Relaxed point defects in NiPt3Si4 (P21/m)

Each is one defect in a periodic cell, named by the atoms that it adds and removes. Nearby atoms may have rearranged, and its site needn't be the most stable one. Unless it was free, the lattice is the bulk crystal's, which may come from another functional.

One interstitial As atom (AsNi8Pt24Si32), relaxed in r2SCAN with the lattice free:
65
Lattice="5.4868 -0.0058 11.9335 10.9515 7.1257 11.9616 16.3704 14.3149 35.8352" pbc="T T T"
Si 1.71 0.899 2.548
Pt 2.759 0.85 4.773
Ni 4.614 2.854 5.448
Ni 5.516 2.62 7.829
Si 7.196 4.461 8.364
Pt 8.249 4.442 10.754
Si 6.471 2.694 11.384
Pt 10.94 6.418 13.701
Si 7.178 4.469 14.464
Si 9.209 6.31 15.382
As 11.149 4.737 16.36
Pt 8.139 4.515 16.658
Si 11.835 6.594 17.641
Si 9.924 4.55 18.811
Ni 10.945 6.347 19.789
Si 12.662 8.033 20.337
Si 14.713 9.81 21.293
Pt 10.977 4.481 21.95
Pt 10.93 8.048 21.951
Pt 13.694 7.998 22.662
Si 11.935 6.255 23.341
Si 11.929 9.815 23.323
Si 15.451 8.108 24.294
Pt 13.681 6.2 25.022
Pt 13.681 9.749 25.018
Pt 16.421 9.9 25.713
Si 12.656 8.026 26.414
Si 14.766 9.82 27.394
Ni 16.437 8.182 28.025
Ni 16.405 11.648 28.018
Pt 13.759 11.567 28.646
Pt 13.752 8.023 28.67
Si 17.265 9.899 29.37
Si 15.551 8.1 30.334
Si 15.564 11.651 30.309
Pt 19.058 9.857 31.036
Pt 19.112 13.401 31.018
Ni 16.39 9.873 31.653
Ni 16.391 13.402 31.664
Si 18.045 11.637 32.245
Si 20.142 13.419 33.265
Pt 16.413 11.636 33.935
Pt 19.178 11.595 34.61
Pt 19.129 15.189 34.635
Si 17.389 13.432 35.289
Si 20.89 11.643 36.293
Si 20.879 15.17 36.279
Pt 19.107 13.371 37.016
Pt 21.884 16.953 37.597
Pt 21.873 13.417 37.678
Si 18.124 11.543 38.301
Si 20.212 13.417 39.37
Ni 21.933 15.147 39.945
Si 22.774 13.406 41.295
Si 23.09 16.824 41.299
Si 21.026 15.087 42.256
Pt 24.682 16.991 43.015
Si 23.565 15.202 44.19
Si 25.668 16.979 45.238
Pt 21.865 15.217 45.839
Si 26.388 18.798 48.264
Pt 24.579 16.967 48.907
Si 25.564 16.938 51.167
Pt 30.111 20.567 54.905
Si 31.119 20.531 57.139
